Relaxed structures from a DFT study of the reaction Si2H5* + H* → SiH2* + SiH4(g) (elimination from an adsorbed fragment; the group's SiH3 leaves with the other site's H) at neighbouring atoms of two dimers in one row (Ge-Si2H5 and Ge-H) on otherwise H-covered Si(001)-2×1

They can include metastable forms and reference structures, such as a clean host or a free molecule. Learned potentials proposed many of the starting structures, and made any amorphous part.

A slab (Ge2H52Si112), relaxed in r2SCAN+rVV10 with the first 64 atoms held:
166
Lattice="15.3748 0 0 0 15.3748 0 0 0 27.5" pbc="T T F"
H 1.922 0.789 6
H 5.766 0.789 6
H 9.609 0.789 6
H 13.453 0.789 6
H 1.922 3.055 6
H 5.766 3.055 6
H 9.609 3.055 6
H 13.453 3.055 6
H 1.922 4.633 6
H 5.766 4.633 6
H 9.609 4.633 6
H 13.453 4.633 6
H 1.922 6.899 6
H 5.766 6.899 6
H 9.609 6.899 6
H 13.453 6.899 6
H 1.922 8.476 6
H 5.766 8.476 6
H 9.609 8.476 6
H 13.453 8.476 6
H 1.922 10.742 6
H 5.766 10.742 6
H 9.609 10.742 6
H 13.453 10.742 6
H 1.922 12.32 6
H 5.766 12.32 6
H 9.609 12.32 6
H 13.453 12.32 6
H 1.922 14.586 6
H 5.766 14.586 6
H 9.609 14.586 6
H 13.453 14.586 6
Si 1.922 1.922 6.968
Si 5.766 1.922 6.968
Si 9.609 1.922 6.968
Si 13.453 1.922 6.968
Si 1.922 5.766 6.968
Si 5.766 5.766 6.968
Si 9.609 5.766 6.968
Si 13.453 5.766 6.968
Si 1.922 9.609 6.968
Si 5.766 9.609 6.968
Si 9.609 9.609 6.968
Si 13.453 9.609 6.968
Si 1.922 13.453 6.968
Si 5.766 13.453 6.968
Si 9.609 13.453 6.968
Si 13.453 13.453 6.968
Si 0 1.922 8.327
Si 3.844 1.922 8.327
Si 7.687 1.922 8.327
Si 11.531 1.922 8.327
Si 0 5.766 8.327
Si 3.844 5.766 8.327
Si 7.687 5.766 8.327
Si 11.531 5.766 8.327
Si 0 9.609 8.327
Si 3.844 9.609 8.327
Si 7.687 9.609 8.327
Si 11.531 9.609 8.327
Si 0 13.453 8.327
Si 3.844 13.453 8.327
Si 7.687 13.453 8.327
Si 11.531 13.453 8.327
Si 3.876 0 9.683
Si 7.655 0 9.685
Si 11.564 0 9.684
Si 15.342 0 9.684
Si 3.875 3.843 9.683
Si 7.655 3.844 9.684
Si 11.567 3.842 9.682
Si 15.342 3.844 9.684
Si 3.876 7.687 9.683
Si 7.655 7.688 9.684
Si 11.564 7.687 9.684
Si 15.342 7.687 9.684
Si 3.876 11.532 9.684
Si 7.655 11.531 9.685
Si 11.564 11.532 9.684
Si 15.341 11.531 9.685
Si 1.922 0 10.958
Si 9.611 0 10.959
Si 1.922 3.844 10.959
Si 9.613 3.841 10.954
Si 1.922 7.687 10.959
Si 9.61 7.688 10.959
Si 1.921 11.531 10.959
Si 9.61 11.533 10.96
Si 5.764 0.001 11.124
Si 13.453 0.001 11.126
Si 5.764 3.842 11.123
Si 13.453 3.843 11.126
Si 5.764 7.686 11.124
Si 13.453 7.686 11.126
Si 5.765 11.533 11.126
Si 13.452 11.531 11.127
Si 1.921 1.922 12.274
Si 9.61 1.922 12.274
Si 1.922 5.765 12.276
Si 9.612 5.762 12.269
Si 1.921 9.609 12.275
Si 9.609 9.611 12.275
Si 1.921 13.453 12.274
Si 9.608 13.454 12.278
Si 5.764 1.922 12.526
Si 13.452 1.922 12.528
Si 5.761 5.762 12.524
Si 13.452 5.765 12.529
Si 5.759 9.609 12.524
Si 13.451 9.608 12.528
Si 5.762 13.456 12.527
Si 13.452 13.455 12.528
Si 7.797 5.741 13.748
Si 0.109 1.922 13.768
Si 3.734 1.922 13.768
Si 7.795 1.923 13.764
Si 11.421 1.923 13.769
Si 0.109 5.765 13.768
Si 3.734 5.765 13.77
Si 11.419 5.763 13.769
Si 0.108 9.609 13.768
Si 3.733 9.609 13.77
Si 7.791 9.606 13.75
Si 11.421 9.609 13.772
Si 0.108 13.453 13.768
Si 3.733 13.453 13.768
Si 7.792 13.478 13.764
Si 11.423 13.455 13.771
Si 0.717 0 14.987
Si 3.125 0 14.988
Si 8.403 0.012 14.989
Si 10.811 0.003 14.99
Si 0.718 3.844 14.988
Si 3.126 3.843 14.989
Si 8.401 3.838 14.985
Si 10.809 3.843 14.99
Si 0.717 7.687 14.988
Si 3.125 7.687 14.99
Ge 8.372 7.675 15.036
Si 10.827 7.685 14.993
Si 0.717 11.531 14.987
Si 3.125 11.531 14.988
Ge 8.395 11.537 15.022
Si 10.842 11.532 14.997
H 0.181 0 16.381
H 3.661 0.001 16.381
H 7.864 0.009 16.381
H 11.347 0.005 16.384
H 0.182 3.843 16.382
H 3.662 3.843 16.383
H 7.861 3.846 16.377
H 11.344 3.844 16.384
H 0.181 7.687 16.381
H 3.659 7.688 16.384
H 11.378 7.684 16.38
H 0.181 11.531 16.381
H 3.661 11.531 16.382
H 11.386 11.531 16.387
H 7.841 11.531 16.455
Si 7.377 7.653 17.202
H 6.49 6.461 17.302
H 6.53 8.869 17.357
H 9.893 6.397 18.625
H 9.878 8.808 18.733
Si 9.035 7.59 18.842
H 8.459 7.524 20.21

A slab (Ge2H48Si111), relaxed in r2SCAN+rVV10 with the first 64 atoms held:
161
Lattice="15.3748 0 0 0 15.3748 0 0 0 27.5" pbc="T T F"
H 1.922 0.789 6
H 5.766 0.789 6
H 9.609 0.789 6
H 13.453 0.789 6
H 1.922 3.055 6
H 5.766 3.055 6
H 9.609 3.055 6
H 13.453 3.055 6
H 1.922 4.633 6
H 5.766 4.633 6
H 9.609 4.633 6
H 13.453 4.633 6
H 1.922 6.899 6
H 5.766 6.899 6
H 9.609 6.899 6
H 13.453 6.899 6
H 1.922 8.476 6
H 5.766 8.476 6
H 9.609 8.476 6
H 13.453 8.476 6
H 1.922 10.742 6
H 5.766 10.742 6
H 9.609 10.742 6
H 13.453 10.742 6
H 1.922 12.32 6
H 5.766 12.32 6
H 9.609 12.32 6
H 13.453 12.32 6
H 1.922 14.586 6
H 5.766 14.586 6
H 9.609 14.586 6
H 13.453 14.586 6
Si 1.922 1.922 6.968
Si 5.766 1.922 6.968
Si 9.609 1.922 6.968
Si 13.453 1.922 6.968
Si 1.922 5.766 6.968
Si 5.766 5.766 6.968
Si 9.609 5.766 6.968
Si 13.453 5.766 6.968
Si 1.922 9.609 6.968
Si 5.766 9.609 6.968
Si 9.609 9.609 6.968
Si 13.453 9.609 6.968
Si 1.922 13.453 6.968
Si 5.766 13.453 6.968
Si 9.609 13.453 6.968
Si 13.453 13.453 6.968
Si 0 1.922 8.327
Si 3.844 1.922 8.327
Si 7.687 1.922 8.327
Si 11.531 1.922 8.327
Si 0 5.766 8.327
Si 3.844 5.766 8.327
Si 7.687 5.766 8.327
Si 11.531 5.766 8.327
Si 0 9.609 8.327
Si 3.844 9.609 8.327
Si 7.687 9.609 8.327
Si 11.531 9.609 8.327
Si 0 13.453 8.327
Si 3.844 13.453 8.327
Si 7.687 13.453 8.327
Si 11.531 13.453 8.327
Si 15.334 -0.001 9.687
Si 3.877 3.846 9.691
Si 7.653 3.846 9.692
Si 11.546 3.85 9.7
Si 15.334 3.844 9.687
Si 3.873 7.68 9.676
Si 7.657 7.684 9.678
Si 11.584 7.673 9.668
Si 15.349 7.685 9.682
Si 3.873 11.538 9.676
Si 7.657 11.535 9.678
Si 11.584 11.545 9.668
Si 15.349 11.534 9.682
Si 3.877 15.372 9.691
Si 7.653 15.372 9.692
Si 11.546 15.368 9.7
Si 9.63 7.65 10.92
Si 9.63 11.568 10.92
Si 1.916 0 10.959
Si 1.917 3.843 10.959
Si 9.59 3.861 10.997
Si 1.926 7.687 10.959
Si 1.926 11.532 10.959
Si 9.59 15.357 10.997
Si 5.769 3.849 11.141
Si 13.442 3.846 11.134
Si 5.759 7.671 11.108
Si 13.463 7.68 11.12
Si 5.759 11.547 11.108
Si 13.463 11.539 11.12
Si 5.768 15.369 11.141
Si 13.442 15.373 11.134
Si 9.715 9.609 12.131
Si 1.914 1.922 12.276
Si 9.597 1.922 12.29
Si 1.912 5.765 12.274
Si 9.57 5.794 12.336
Si 1.945 9.609 12.274
Si 9.57 13.424 12.336
Si 1.912 13.453 12.275
Si 5.761 1.922 12.537
Si 13.441 1.922 12.535
Si 13.438 5.769 12.539
Si 5.755 9.609 12.459
Si 13.488 9.609 12.501
Si 13.438 13.449 12.539
Si 5.765 5.776 12.554
Si 5.764 13.442 12.554
Si 7.868 9.609 13.476
Si 11.455 9.609 13.706
Si 0.101 1.922 13.77
Si 3.726 1.922 13.771
Si 7.786 1.922 13.784
Si 11.409 1.922 13.783
Si 0.102 5.768 13.772
Si 3.723 5.765 13.768
Si 11.407 5.778 13.797
Si 0.128 9.609 13.758
Si 3.761 9.609 13.77
Si 11.407 13.44 13.797
Si 0.102 13.45 13.772
Si 3.723 13.453 13.768
Si 7.759 5.806 13.875
Si 7.759 13.412 13.874
Si 0.71 -0.001 14.989
Si 3.118 0 14.991
Si 8.389 0.003 15.023
Si 0.71 3.844 14.989
Si 3.118 3.844 14.99
Si 8.389 3.841 15.024
Si 10.801 3.846 15.007
Si 0.724 7.691 14.985
Si 3.132 7.689 14.987
Si 10.835 7.738 14.976
Ge 8.39 7.866 15.035
Ge 8.391 11.353 15.035
Si 0.723 11.527 14.986
Si 3.132 11.529 14.987
Si 10.835 11.48 14.976
Si 10.8 15.372 15.007
H 0.175 0 16.383
H 3.654 -0.001 16.384
H 7.874 0.047 16.424
H 11.339 0.005 16.399
H 0.174 3.844 16.383
H 3.654 3.846 16.384
H 7.874 3.796 16.424
H 11.34 3.839 16.399
H 0.188 7.701 16.379
H 3.666 7.684 16.381
H 11.394 7.785 16.36
H 11.395 11.434 16.36
H 0.187 11.516 16.379
H 3.665 11.534 16.382
H 6.095 9.61 16.452
Si 7.584 9.609 16.548
H 7.956 9.61 17.992
